Relaxed structures from a DFT study of S substituting for Si at the (101) twin boundary in MnP-type NiSi

They can include metastable forms and reference structures, such as a clean host or a free molecule. Learned potentials proposed many of the starting structures, and made any amorphous part.

A slab (Ni112SSi111), relaxed in r2SCAN with the first 40 atoms held:
224
Lattice="6.6893 7.5588 0 -6.6893 7.5588 0 0 0 38.27" pbc="T T F"
Ni -0.835 4.032 16.086
Ni -0.835 11.591 16.086
Ni 2.51 3.987 16.232
Si -2.513 5.596 16.167
Si 0.843 5.596 16.166
Si 4.176 5.596 16.167
Ni 2.51 11.546 16.232
Si 0.843 13.155 16.166
Ni -5.717 7.916 16.297
Ni -2.641 7.917 16.297
Ni 0.972 7.916 16.297
Ni 4.048 7.916 16.297
Ni -2.233 2.606 17.647
Ni 0.563 2.605 17.648
Ni -2.233 10.165 17.647
Ni 0.563 10.163 17.648
Si -0.835 8.24 17.679
Si 5.854 8.24 17.679
Si -4.179 8.942 17.774
Si 2.51 8.942 17.774
Si -4.178 5.164 18.203
Si 2.511 5.164 18.203
Si -0.835 4.461 18.295
Ni -2.232 6.383 18.331
Ni 0.562 6.382 18.329
Ni 4.457 6.383 18.331
Si -0.835 12.02 18.295
Ni 0.562 13.941 18.329
Ni -2.638 4.144 19.686
Ni 0.971 4.143 19.681
Ni -2.638 11.704 19.686
Ni 0.971 11.702 19.681
Si 0.845 1.825 19.814
Ni -4.18 7.777 19.752
Ni 2.509 7.777 19.752
Si -2.514 9.383 19.81
Si 0.845 9.383 19.814
Si 4.175 9.383 19.81
Ni -0.833 7.823 19.89
Ni 5.856 7.823 19.89
Ni -0.835 3.483 6.493
Ni 2.509 3.48 6.497
Si -4.18 5.721 6.549
Si 2.511 5.721 6.549
Ni -5.849 7.279 6.548
Ni -2.512 7.28 6.549
Ni 0.842 7.279 6.548
Ni 4.179 7.279 6.549
Ni -0.835 11.04 6.493
Ni 2.509 11.039 6.497
Si -0.835 5.725 6.551
Si -0.835 13.282 6.551
Si -0.835 1.274 7.085
Si -4.181 8.832 7.094
Si -0.836 8.831 7.086
Si 2.51 8.832 7.095
Si -2.506 3.148 7.88
Si 0.835 3.147 7.88
Si -2.506 10.706 7.88
Si 0.835 10.706 7.88
Si -2.506 6.268 8.539
Si 0.837 6.268 8.539
Si 4.184 6.268 8.539
Si 0.836 13.827 8.539
Ni -0.835 4.716 8.749
Ni 2.51 4.717 8.748
Ni -0.835 12.274 8.749
Ni 2.509 12.275 8.748
Ni 0.831 0.974 8.788
Ni -2.503 8.533 8.788
Ni 0.832 8.533 8.788
Ni 4.187 8.533 8.788
Ni -4.18 6.922 10.15
Ni 2.51 6.922 10.15
Ni -2.508 3.211 10.178
Ni 0.836 3.211 10.178
Ni -0.835 6.919 10.156
Ni 5.854 6.919 10.156
Ni -2.508 10.769 10.178
Ni 0.836 10.769 10.178
Si -0.837 1.619 10.32
Si -4.181 9.183 10.303
Si -0.837 9.178 10.319
Si 2.509 9.183 10.303
Si -0.834 4.714 10.988
Si 2.511 4.719 10.983
Si -0.834 12.272 10.988
Si 2.511 12.278 10.983
Si -5.854 6.637 11.705
Si -2.505 6.638 11.705
Si 0.835 6.638 11.704
Si 4.184 6.638 11.705
Si 0.837 2.176 12.283
Si -2.505 9.734 12.283
Si 0.837 9.735 12.283
Si 4.184 9.734 12.283
Ni -4.18 8.157 12.445
Ni 2.51 8.157 12.445
Ni -0.833 8.156 12.487
Ni 5.856 8.156 12.488
Ni -2.512 4.43 12.55
Ni 0.845 4.431 12.551
Ni -2.512 11.989 12.551
Ni 0.845 11.99 12.551
Ni -0.836 2.787 13.849
Ni -0.836 10.346 13.848
Ni -4.18 10.383 13.854
Ni 2.509 10.383 13.854
Ni -5.858 6.643 13.975
Ni -2.504 6.643 13.975
Ni 0.832 6.643 13.975
Ni 4.186 6.643 13.975
Si -0.835 5.077 14.112
Si -0.836 12.636 14.112
Si -4.18 5.074 14.173
Si 2.51 5.074 14.173
Si -4.18 8.181 14.673
Si 2.51 8.181 14.674
Si -0.835 8.145 14.798
Si 5.854 8.145 14.798
Si 0.835 2.522 15.406
Si -2.506 10.081 15.405
Si 0.834 10.081 15.405
Si 4.183 10.081 15.405
Si -2.505 6.31 20.572
Si 0.834 6.308 20.569
Si 4.185 6.312 20.571
Si 0.834 13.867 20.569
Si -0.832 4.372 21.178
Si -0.835 11.934 21.178
Si 2.509 4.413 21.302
Si 2.508 11.966 21.302
Si -4.178 8.862 21.811
Si 2.508 8.868 21.812
Si -0.832 1.309 21.869
Si -0.836 8.863 21.869
Ni -2.503 2.871 22.011
Ni 0.837 2.872 22.007
Ni -2.503 10.43 22.006
Ni 0.827 10.432 22.007
Ni -4.183 6.612 22.122
Ni -0.833 6.576 22.127
Ni 2.509 6.617 22.121
Ni -0.834 14.14 22.126
Ni -5.841 8.223 23.445
Ni -2.512 8.215 23.437
Ni 0.842 8.223 23.445
Ni 4.177 8.227 23.437
Ni -0.821 4.378 23.487
Ni 2.513 4.384 23.53
Ni -0.835 11.942 23.488
Ni 2.499 11.938 23.529
Si -2.505 5.947 23.668
Si 0.843 5.97 23.687
Si 4.185 5.966 23.674
Si 0.831 13.528 23.687
Si -2.505 2.872 24.279
Si 0.846 2.868 24.281
Si -2.505 10.417 24.267
Si 0.823 10.427 24.281
Si -0.827 0.948 25.009
Si -4.179 8.503 25.023
Si -0.833 8.498 25.017
Si 2.504 8.512 25.014
Si -4.196 5.415 25.639
Si -0.821 5.407 25.625
Si 2.521 5.42 25.646
Si -0.848 12.971 25.632
Ni -0.83 3.155 25.835
Ni 2.532 3.154 25.848
Ni -5.858 6.997 25.826
Ni -2.507 6.989 25.753
Ni 0.838 6.997 25.825
Ni 4.183 7.012 25.778
Ni -0.858 10.71 25.843
Ni 2.503 10.717 25.841
Ni -2.505 4.73 27.147
Ni 0.865 4.803 27.184
Ni 4.186 4.761 27.209
Ni 0.808 12.362 27.184
Ni -0.81 0.962 27.277
Ni -4.169 8.481 27.291
Ni -0.844 8.48 27.291
Ni 2.487 8.521 27.277
Si 0.873 2.512 27.396
Si 0.801 10.071 27.397
Si -2.506 10.067 27.483
Si 4.183 10.07 27.48
Si -2.507 6.899 27.986
Si 4.183 6.988 28.008
Si -5.851 7.002 28.165
Si 0.835 7.002 28.165
Si -4.173 5.01 28.738
Si -0.84 5.011 28.738
Si 2.526 5.139 28.794
Si -0.85 12.698 28.796
Si -0.789 2.041 29.403
Ni 0.902 3.552 29.377
Si 2.463 9.601 29.404
Ni 0.773 11.111 29.377
Si -4.142 9.503 29.482
Si -0.874 9.503 29.48
Ni -2.508 11.147 29.546
Ni -2.507 3.547 29.636
Ni -4.01 7.17 29.609
Ni -1.006 7.17 29.611
Ni 2.674 7.297 29.614
Ni 5.689 7.297 29.616
Si -2.508 5.801 30.852
Ni -0.41 4.992 30.952
Ni 2.159 5.028 31.016
Si -5.865 6.917 31.016
Si 0.852 6.918 31.013
Si 4.182 8.689 31.02
Ni -0.484 12.587 31.017
Ni 2.085 12.551 30.952
Ni -0.339 1.255 31.478
Ni -4.552 8.774 31.528
Ni -0.462 8.774 31.527
Ni 2.014 8.813 31.478
Si 0.945 3.122 31.62
Si -2.507 9.769 31.556
Si 0.73 10.681 31.62
S -2.507 12.001 31.739

A slab (Ni112SSi111), relaxed in r2SCAN with the first 40 atoms held:
224
Lattice="6.6893 7.5588 0 -6.6893 7.5588 0 0 0 38.27" pbc="T T F"
Ni -0.835 4.032 16.086
Ni -0.835 11.591 16.086
Ni 2.51 3.987 16.232
Si -2.513 5.596 16.167
Si 0.843 5.596 16.166
Si 4.176 5.596 16.167
Ni 2.51 11.546 16.232
Si 0.843 13.155 16.166
Ni -5.717 7.916 16.297
Ni -2.641 7.917 16.297
Ni 0.972 7.916 16.297
Ni 4.048 7.916 16.297
Ni -2.233 2.606 17.647
Ni 0.563 2.605 17.648
Ni -2.233 10.165 17.647
Ni 0.563 10.163 17.648
Si -0.835 8.24 17.679
Si 5.854 8.24 17.679
Si -4.179 8.942 17.774
Si 2.51 8.942 17.774
Si -4.178 5.164 18.203
Si 2.511 5.164 18.203
Si -0.835 4.461 18.295
Ni -2.232 6.383 18.331
Ni 0.562 6.382 18.329
Ni 4.457 6.383 18.331
Si -0.835 12.02 18.295
Ni 0.562 13.941 18.329
Ni -2.638 4.144 19.686
Ni 0.971 4.143 19.681
Ni -2.638 11.704 19.686
Ni 0.971 11.702 19.681
Si 0.845 1.825 19.814
Ni -4.18 7.777 19.752
Ni 2.509 7.777 19.752
Si -2.514 9.383 19.81
Si 0.845 9.383 19.814
Si 4.175 9.383 19.81
Ni -0.833 7.823 19.89
Ni 5.856 7.823 19.89
Ni -0.836 3.483 6.493
Ni 2.509 3.48 6.497
Si -4.181 5.721 6.549
Si 2.511 5.721 6.549
Ni -5.85 7.279 6.548
Ni -2.512 7.28 6.549
Ni 0.842 7.28 6.548
Ni 4.18 7.28 6.549
Ni -0.836 11.04 6.493
Ni 2.509 11.039 6.497
Si -0.836 5.726 6.551
Si -0.835 13.282 6.55
Si -0.836 1.274 7.085
Si -4.182 8.833 7.094
Si -0.836 8.831 7.087
Si 2.51 8.832 7.095
Si -2.506 3.148 7.88
Si 0.835 3.148 7.88
Si -2.506 10.707 7.88
Si 0.835 10.706 7.88
Si -2.507 6.268 8.539
Si 0.837 6.268 8.539
Si 4.184 6.268 8.539
Si 0.836 13.827 8.539
Ni -0.835 4.717 8.749
Ni 2.51 4.717 8.748
Ni -0.835 12.275 8.749
Ni 2.509 12.276 8.748
Ni 0.831 0.975 8.788
Ni -2.503 8.533 8.789
Ni 0.832 8.533 8.789
Ni 4.188 8.534 8.789
Ni -4.181 6.922 10.15
Ni -2.508 3.211 10.178
Ni 0.836 3.211 10.178
Ni -0.835 6.92 10.156
Ni 2.51 6.922 10.15
Ni 5.854 6.92 10.156
Ni -2.508 10.77 10.178
Ni 0.836 10.77 10.178
Si -0.837 1.619 10.32
Si -4.182 9.183 10.303
Si -0.837 9.178 10.319
Si 2.509 9.183 10.303
Si -0.834 4.714 10.988
Si 2.511 4.719 10.983
Si -0.834 12.272 10.988
Si 2.511 12.278 10.983
Si -5.854 6.637 11.705
Si -2.505 6.638 11.705
Si 0.835 6.638 11.705
Si 4.184 6.638 11.705
Si 0.837 2.176 12.283
Si -2.505 9.734 12.283
Si 0.837 9.735 12.283
Si 4.184 9.734 12.283
Ni -4.18 8.158 12.446
Ni 2.51 8.158 12.446
Ni -0.834 8.156 12.487
Ni 5.856 8.156 12.488
Ni -2.512 4.431 12.551
Ni 0.845 4.431 12.551
Ni -2.512 11.989 12.551
Ni 0.845 11.99 12.551
Ni -0.836 2.787 13.849
Ni -0.836 10.346 13.848
Ni -4.18 10.383 13.854
Ni 2.509 10.383 13.854
Ni -5.858 6.643 13.976
Ni -2.504 6.643 13.975
Ni 0.832 6.643 13.976
Ni 4.186 6.643 13.975
Si -0.836 5.077 14.112
Si -0.836 12.636 14.112
Si -4.18 5.074 14.173
Si 2.51 5.074 14.173
Si -4.18 8.181 14.674
Si 2.51 8.181 14.674
Si -0.835 8.146 14.798
Si 5.854 8.145 14.798
Si 0.834 2.522 15.405
Si -2.506 10.081 15.405
Si 0.834 10.081 15.405
Si 4.183 10.081 15.405
Si -2.502 6.31 20.573
Si 0.833 6.306 20.57
Si 4.182 6.311 20.573
Si 0.833 13.867 20.571
Si -0.833 4.372 21.182
Si -0.835 11.933 21.178
Si 2.508 4.408 21.306
Si 2.509 11.969 21.302
Si -4.178 8.863 21.807
Si 2.509 8.862 21.805
Si -0.838 1.306 21.866
Si -0.835 8.866 21.863
Ni -2.505 2.869 22.01
Ni 0.832 2.87 22.003
Ni -2.503 10.428 22.009
Ni 0.832 10.432 21.997
Ni -4.18 6.614 22.123
Ni -0.83 6.575 22.133
Ni 2.503 6.611 22.127
Ni -0.837 14.137 22.129
Ni -5.847 8.216 23.434
Ni -2.505 8.214 23.435
Ni 0.843 8.215 23.43
Ni 4.17 8.214 23.436
Ni -0.828 4.374 23.497
Ni 2.504 4.375 23.538
Ni -0.83 11.937 23.49
Ni 2.507 11.938 23.532
Si -2.501 5.95 23.673
Si 4.18 5.949 23.673
Si 0.836 5.964 23.709
Si 0.837 13.525 23.69
Si -2.507 2.858 24.277
Si 0.834 2.855 24.27
Si -2.505 10.417 24.276
Si 0.835 10.415 24.259
Si -4.181 8.497 24.991
Si -0.818 8.491 24.996
Si 2.493 8.498 25
Si 5.856 8.491 24.987
Si -4.19 5.419 25.646
Si -0.827 12.97 25.632
Si -0.827 5.396 25.654
Si 2.499 5.403 25.666
Ni -0.831 3.144 25.841
Ni 2.503 3.148 25.846
Ni -5.855 6.992 25.838
Ni -2.499 6.991 25.764
Ni 4.172 6.991 25.763
Ni -0.823 10.711 25.83
Ni 2.495 10.715 25.836
Ni 0.834 6.971 25.853
Ni -2.525 4.743 27.189
Ni -4.17 8.461 27.249
Ni 5.846 8.46 27.25
Ni -2.486 12.302 27.189
Ni 0.837 12.363 27.23
Ni 0.838 4.77 27.274
Ni -0.797 8.453 27.264
Ni 2.473 8.453 27.264
Si 0.837 2.484 27.421
Si -2.471 10.049 27.402
Si 4.146 10.049 27.402
Si 0.836 10.072 27.412
Si -2.498 6.922 27.989
Si 4.173 6.922 27.989
Si -5.852 7.004 28.197
Si 0.837 6.958 28.221
Si -0.872 5.005 28.817
Si 2.547 5.005 28.818
Si -4.179 5.055 28.818
Si -0.835 12.614 28.817
Si -0.908 1.988 29.246
Si -4.107 9.548 29.245
Si -0.838 9.515 29.315
Si 2.511 9.516 29.313
Ni 0.837 3.428 29.525
Ni 0.836 11.058 29.479
Ni -2.55 3.536 29.598
Ni -2.465 11.095 29.597
Ni -1.094 7.22 29.729
Ni 2.768 7.219 29.73
Ni -3.922 7.268 29.716
Ni 5.595 7.269 29.716
Ni -0.415 5.074 31.007
Ni 2.087 5.072 31.008
Si -2.516 5.722 30.997
Si 4.188 5.72 30.994
Ni -0.397 12.681 31.021
Ni 2.069 12.679 31.021
Si -5.852 7.123 31.066
Si 0.837 7.059 31.068
Si -2.517 8.839 31.137
Si 4.189 8.841 31.134
Ni -0.331 1.584 31.313
Ni -4.686 9.146 31.312
Ni -0.349 9.012 31.407
Ni 2.02 9.015 31.405
Si 0.833 10.912 31.831
S 0.833 3.424 31.95

A slab (Ni112SSi111), relaxed in r2SCAN with the first 40 atoms held:
224
Lattice="6.6893 7.5588 0 -6.6893 7.5588 0 0 0 38.27" pbc="T T F"
Ni -0.835 4.032 16.086
Ni -0.835 11.591 16.086
Ni 2.51 3.987 16.232
Si -2.513 5.596 16.167
Si 0.843 5.596 16.166
Si 4.176 5.596 16.167
Ni 2.51 11.546 16.232
Si 0.843 13.155 16.166
Ni -5.717 7.916 16.297
Ni -2.641 7.917 16.297
Ni 0.972 7.916 16.297
Ni 4.048 7.916 16.297
Ni -2.233 2.606 17.647
Ni 0.563 2.605 17.648
Ni -2.233 10.165 17.647
Ni 0.563 10.163 17.648
Si -0.835 8.24 17.679
Si 5.854 8.24 17.679
Si -4.179 8.942 17.774
Si 2.51 8.942 17.774
Si -4.178 5.164 18.203
Si 2.511 5.164 18.203
Si -0.835 4.461 18.295
Ni -2.232 6.383 18.331
Ni 0.562 6.382 18.329
Ni 4.457 6.383 18.331
Si -0.835 12.02 18.295
Ni 0.562 13.941 18.329
Ni -2.638 4.144 19.686
Ni 0.971 4.143 19.681
Ni -2.638 11.704 19.686
Ni 0.971 11.702 19.681
Si 0.845 1.825 19.814
Ni -4.18 7.777 19.752
Ni 2.509 7.777 19.752
Si -2.514 9.383 19.81
Si 0.845 9.383 19.814
Si 4.175 9.383 19.81
Ni -0.833 7.823 19.89
Ni 5.856 7.823 19.89
S 2.513 5.675 5.696
Ni -0.887 3.484 6.48
Ni 2.51 3.669 6.519
Si -4.179 5.682 6.524
Ni -0.785 11.042 6.479
Ni 2.509 11.024 6.511
Si -0.86 5.802 6.564
Ni 1.113 7.111 6.598
Ni 3.91 7.113 6.598
Ni -5.737 7.334 6.55
Ni -2.622 7.333 6.55
Si -0.808 13.36 6.564
Si -0.901 1.192 6.964
Si -0.769 8.75 6.965
Si -4.18 8.984 7.11
Si 2.509 8.867 7.188
Si -2.508 3.129 7.891
Si 0.812 3.192 7.873
Si -2.483 10.749 7.874
Si 0.836 10.687 7.889
Si -2.529 6.301 8.53
Si 0.859 13.861 8.53
Si 0.802 6.226 8.621
Si 4.217 6.226 8.621
Ni -0.886 4.714 8.744
Ni -0.783 12.273 8.744
Ni 0.783 1.02 8.76
Ni 2.51 4.716 8.798
Ni 0.777 8.491 8.765
Ni 4.242 8.492 8.764
Ni -2.454 8.578 8.762
Ni 2.509 12.277 8.752
Ni -4.18 6.938 10.146
Ni 2.509 6.903 10.141
Ni -2.529 3.195 10.176
Ni 0.811 3.211 10.176
Ni -0.867 6.92 10.162
Ni 5.886 6.92 10.162
Ni -2.483 10.769 10.176
Ni 0.857 10.753 10.176
Si -0.846 1.619 10.338
Si -4.181 9.202 10.257
Si -0.826 9.177 10.339
Si 2.508 9.154 10.277
Si -4.179 4.722 10.987
Si -0.857 4.711 10.989
Si 2.51 4.695 10.996
Si -0.812 12.27 10.988
Si -5.84 6.634 11.718
Si -2.519 6.635 11.719
Si 0.821 6.635 11.699
Si 4.199 6.636 11.698
Si 0.833 2.177 12.28
Si -2.501 9.735 12.28
Si 0.842 9.728 12.283
Si 4.179 9.727 12.284
Ni 2.51 8.139 12.436
Ni -4.18 8.172 12.439
Ni 0.835 4.431 12.545
Ni -0.838 8.153 12.496
Ni 5.859 8.153 12.496
Ni -2.502 11.99 12.544
Ni -2.52 4.428 12.561
Ni 0.852 11.988 12.561
Ni -0.839 2.786 13.85
Ni -4.181 10.386 13.847
Ni -0.832 10.345 13.85
Ni 2.509 10.38 13.854
Ni -5.858 6.645 13.984
Ni -2.504 6.644 13.983
Ni 0.831 6.641 13.972
Ni 4.186 6.641 13.972
Si -0.837 5.077 14.113
Si -0.835 12.635 14.113
Si -4.18 5.075 14.18
Si 2.509 5.075 14.17
Si -4.18 8.185 14.67
Si 2.51 8.177 14.668
Si -0.835 8.147 14.801
Si 5.853 8.147 14.801
Si 0.834 2.523 15.405
Si -2.506 10.082 15.404
Si 0.836 10.08 15.406
Si 4.181 10.079 15.406
Si -2.505 6.311 20.572
Si 0.834 6.307 20.57
Si 4.184 6.311 20.572
Si 0.834 13.867 20.57
Si -0.834 4.372 21.178
Si -0.834 11.931 21.178
Si 2.508 4.409 21.303
Si 2.508 11.968 21.302
Si -4.18 8.863 21.809
Si 2.51 8.864 21.81
Si -0.835 1.306 21.868
Si -0.835 8.865 21.867
Ni -2.504 2.87 22.01
Ni 0.832 2.871 22.005
Ni -2.504 10.429 22.01
Ni 0.832 10.43 22.004
Ni -4.183 6.613 22.124
Ni -0.834 6.578 22.128
Ni 2.506 6.614 22.123
Ni -0.834 14.137 22.128
Ni -5.845 8.219 23.444
Ni -2.512 8.218 23.439
Ni 0.844 8.219 23.444
Ni 4.177 8.218 23.439
Ni -0.828 4.378 23.49
Ni 2.505 4.379 23.531
Ni -0.828 11.937 23.49
Ni 2.505 11.937 23.531
Si -2.505 5.951 23.669
Si 0.837 5.967 23.692
Si 4.184 5.951 23.669
Si 0.837 13.526 23.692
Si -2.506 2.862 24.275
Si 0.835 2.862 24.274
Si -2.506 10.421 24.276
Si 0.835 10.421 24.274
Si -0.828 0.94 25.006
Si -4.185 8.505 25.011
Si -0.828 8.499 25.006
Si 2.504 8.505 25.011
Si -4.188 5.415 25.646
Si -0.829 5.407 25.632
Si 2.501 5.415 25.646
Si -0.829 12.966 25.632
Ni -0.837 3.152 25.838
Ni 2.509 3.156 25.844
Ni -5.855 6.99 25.839
Ni -2.508 6.996 25.758
Ni 0.834 6.99 25.839
Ni 4.182 6.996 25.758
Ni -0.837 10.711 25.838
Ni 2.509 10.714 25.844
Ni -2.505 4.742 27.178
Ni 4.184 4.742 27.178
Ni 0.837 4.796 27.214
Ni 0.837 12.355 27.214
Ni -4.193 8.475 27.277
Ni -0.821 8.475 27.277
Ni 2.496 8.475 27.277
Ni 5.869 8.474 27.276
Si 0.837 2.51 27.406
Si -2.508 10.058 27.445
Si 0.837 10.069 27.406
Si 4.182 10.058 27.444
Si -2.506 6.926 27.982
Si 4.183 6.925 27.981
Si -5.852 6.982 28.2
Si 0.837 6.982 28.2
Si -4.161 5.04 28.79
Si -0.853 5.04 28.791
Si 2.528 5.04 28.79
Si -0.852 12.599 28.791
Si -0.847 1.984 29.342
Si -4.172 9.542 29.349
Si -0.846 9.543 29.344
Si 2.519 9.542 29.347
Ni 0.837 3.507 29.449
Ni 0.838 11.066 29.449
Ni -2.508 3.545 29.618
Ni -2.509 11.104 29.618
Ni -3.93 7.233 29.694
Ni -1.085 7.234 29.694
Ni 2.76 7.233 29.693
Ni 5.604 7.234 29.694
Ni -0.413 5.072 30.996
Ni 2.09 5.073 30.994
Si -2.507 5.748 30.985
Si 4.183 5.748 30.986
Ni -0.413 12.63 30.995
Ni 2.089 12.632 30.995
Si -5.853 7.019 31.05
Si 0.838 7.019 31.05
Si -2.505 8.935 31.166
Si 4.185 8.932 31.166
Ni -0.339 1.405 31.418
Ni -4.668 8.956 31.428
Ni -0.34 8.962 31.42
Ni 2.02 8.958 31.426
Si 0.845 3.301 31.796
Si 0.841 10.86 31.796

A slab (Ni112SSi111), relaxed in r2SCAN with the first 40 atoms held:
224
Lattice="6.6893 7.5588 0 -6.6893 7.5588 0 0 0 38.27" pbc="T T F"
Ni -0.835 4.032 16.086
Ni -0.835 11.591 16.086
Ni 2.51 3.987 16.232
Si -2.513 5.596 16.167
Si 0.843 5.596 16.166
Si 4.176 5.596 16.167
Ni 2.51 11.546 16.232
Si 0.843 13.155 16.166
Ni -5.717 7.916 16.297
Ni -2.641 7.917 16.297
Ni 0.972 7.916 16.297
Ni 4.048 7.916 16.297
Ni -2.233 2.606 17.647
Ni 0.563 2.605 17.648
Ni -2.233 10.165 17.647
Ni 0.563 10.163 17.648
Si -0.835 8.24 17.679
Si 5.854 8.24 17.679
Si -4.179 8.942 17.774
Si 2.51 8.942 17.774
Si -4.178 5.164 18.203
Si 2.511 5.164 18.203
Si -0.835 4.461 18.295
Ni -2.232 6.383 18.331
Ni 0.562 6.382 18.329
Ni 4.457 6.383 18.331
Si -0.835 12.02 18.295
Ni 0.562 13.941 18.329
Ni -2.638 4.144 19.686
Ni 0.971 4.143 19.681
Ni -2.638 11.704 19.686
Ni 0.971 11.702 19.681
Si 0.845 1.825 19.814
Ni -4.18 7.777 19.752
Ni 2.509 7.777 19.752
Si -2.514 9.383 19.81
Si 0.845 9.383 19.814
Si 4.175 9.383 19.81
Ni -0.833 7.823 19.89
Ni 5.856 7.823 19.89
S -0.835 1.197 5.837
Ni -0.837 3.249 6.549
Ni 2.619 3.539 6.498
Ni -5.867 7.385 6.51
Ni 4.197 7.385 6.511
Ni -0.837 11.092 6.488
Ni 2.4 11.096 6.498
Si -0.836 5.517 6.578
Si -4.19 5.813 6.578
Si 2.518 5.814 6.578
Ni -2.358 7.206 6.563
Ni 0.685 7.207 6.563
Si -0.835 13.324 6.574
Si -0.837 8.884 7.026
Si -4.08 8.826 7.068
Si 2.409 8.825 7.07
Si -2.608 3.168 7.877
Si 0.937 3.167 7.875
Si -2.46 10.71 7.918
Si 0.787 10.711 7.917
Si 4.19 6.343 8.508
Si 0.83 13.902 8.508
Si -2.494 6.216 8.558
Si 0.823 6.217 8.558
Ni -0.834 4.62 8.748
Ni 2.568 4.739 8.754
Ni -2.456 8.507 8.785
Ni 0.784 8.508 8.785
Ni -5.745 8.586 8.813
Ni 4.077 8.586 8.813
Ni -0.835 12.314 8.759
Ni 2.45 12.297 8.754
Ni 5.854 6.964 10.126
Ni -2.542 3.203 10.173
Ni 0.869 3.203 10.173
Ni -4.152 6.905 10.156
Ni -0.836 6.887 10.16
Ni 2.481 6.905 10.156
Ni -2.476 10.773 10.2
Ni 0.802 10.772 10.2
Si -0.836 1.644 10.258
Si -4.132 9.175 10.303
Si 2.46 9.175 10.302
Si -0.837 9.151 10.351
Si -0.835 4.681 10.993
Si 2.526 4.714 10.99
Si -0.835 12.312 10.993
Si 2.494 12.272 10.991
Si -2.495 6.619 11.72
Si 0.825 6.619 11.719
Si -5.849 6.651 11.694
Si 4.179 6.653 11.694
Si 0.842 2.166 12.268
Si -2.496 9.736 12.299
Si 0.826 9.736 12.299
Si 4.179 9.724 12.268
Ni -4.169 8.154 12.445
Ni 2.498 8.154 12.444
Ni -0.834 8.143 12.507
Ni 5.856 8.163 12.471
Ni -2.519 4.416 12.553
Ni 0.851 4.417 12.553
Ni -2.504 11.999 12.556
Ni 0.834 12 12.557
Ni -0.836 2.782 13.841
Ni -0.836 10.348 13.858
Ni -4.18 10.382 13.853
Ni 2.509 10.382 13.853
Ni -5.855 6.647 13.971
Ni -2.5 6.639 13.984
Ni 0.827 6.64 13.984
Ni 4.183 6.647 13.97
Si -0.836 5.069 14.107
Si -0.836 12.644 14.118
Si -4.181 5.075 14.174
Si 2.509 5.076 14.175
Si -4.18 8.181 14.673
Si 2.51 8.181 14.673
Si -0.835 8.148 14.809
Si 5.854 8.144 14.788
Si 0.832 2.521 15.403
Si -2.509 10.082 15.407
Si 0.837 10.082 15.407
Si 4.185 10.08 15.403
Si -2.505 6.311 20.572
Si 0.833 6.307 20.57
Si 4.184 6.311 20.572
Si 0.834 13.867 20.57
Si -0.834 4.372 21.178
Si -0.833 11.931 21.178
Si 2.508 4.409 21.302
Si 2.508 11.967 21.302
Si -4.18 8.863 21.809
Si 2.509 8.863 21.809
Si -0.835 1.306 21.868
Si -0.835 8.865 21.867
Ni -2.504 2.869 22.009
Ni 0.832 2.871 22.004
Ni -2.504 10.428 22.009
Ni 0.832 10.43 22.004
Ni -4.183 6.613 22.123
Ni -0.834 6.577 22.128
Ni 2.506 6.613 22.123
Ni -0.834 14.136 22.128
Ni -5.845 8.219 23.443
Ni -2.513 8.217 23.439
Ni 0.844 8.218 23.443
Ni 4.176 8.217 23.438
Ni -0.828 4.377 23.489
Ni 2.505 4.378 23.531
Ni -0.828 11.936 23.489
Ni 2.505 11.937 23.531
Si -2.505 5.951 23.669
Si 0.837 5.966 23.692
Si 4.184 5.951 23.668
Si 0.837 13.525 23.691
Si -2.506 2.861 24.275
Si 0.835 2.862 24.274
Si -2.506 10.42 24.275
Si 0.834 10.42 24.274
Si -0.828 0.939 25.004
Si -4.185 8.504 25.011
Si -0.828 8.498 25.005
Si 2.504 8.504 25.01
Si -4.188 5.414 25.645
Si -0.83 5.406 25.632
Si 2.501 5.414 25.645
Si -0.829 12.965 25.632
Ni -0.837 3.151 25.837
Ni 2.509 3.155 25.843
Ni -5.855 6.989 25.838
Ni -2.508 6.995 25.758
Ni 0.834 6.989 25.838
Ni 4.182 6.995 25.757
Ni -0.837 10.71 25.838
Ni 2.509 10.714 25.843
Ni -2.505 4.741 27.177
Ni 4.184 4.741 27.177
Ni 0.837 4.795 27.213
Ni 0.837 12.353 27.213
Ni -4.193 8.473 27.277
Ni -0.821 8.473 27.276
Ni 2.496 8.473 27.276
Ni 5.869 8.473 27.275
Si 0.837 2.508 27.405
Si -2.508 10.057 27.444
Si 0.837 10.067 27.405
Si 4.182 10.057 27.442
Si -2.506 6.924 27.981
Si 4.183 6.924 27.98
Si -5.852 6.981 28.199
Si 0.837 6.981 28.199
Si -4.161 5.039 28.789
Si -0.852 5.039 28.791
Si 2.528 5.039 28.789
Si -0.852 12.597 28.79
Si -0.847 1.983 29.34
Si -4.171 9.541 29.349
Si -0.847 9.542 29.342
Si 2.519 9.54 29.346
Ni 0.837 3.505 29.448
Ni 0.837 11.064 29.448
Ni -2.508 3.544 29.617
Ni -2.508 11.103 29.617
Ni -3.929 7.232 29.693
Ni -1.085 7.233 29.694
Ni 2.76 7.232 29.692
Ni 5.604 7.233 29.693
Ni -0.412 5.07 30.995
Ni 2.09 5.072 30.993
Si -2.506 5.746 30.985
Si 4.183 5.747 30.985
Ni -0.413 12.629 30.994
Ni 2.089 12.631 30.994
Si -5.853 7.018 31.05
Si 0.838 7.019 31.05
Si -2.504 8.93 31.165
Si 4.185 8.93 31.165
Ni -0.338 1.406 31.414
Ni -4.668 8.954 31.428
Ni -0.339 8.962 31.418
Ni 2.021 8.957 31.425
Si 0.848 3.3 31.796
Si 0.842 10.859 31.796
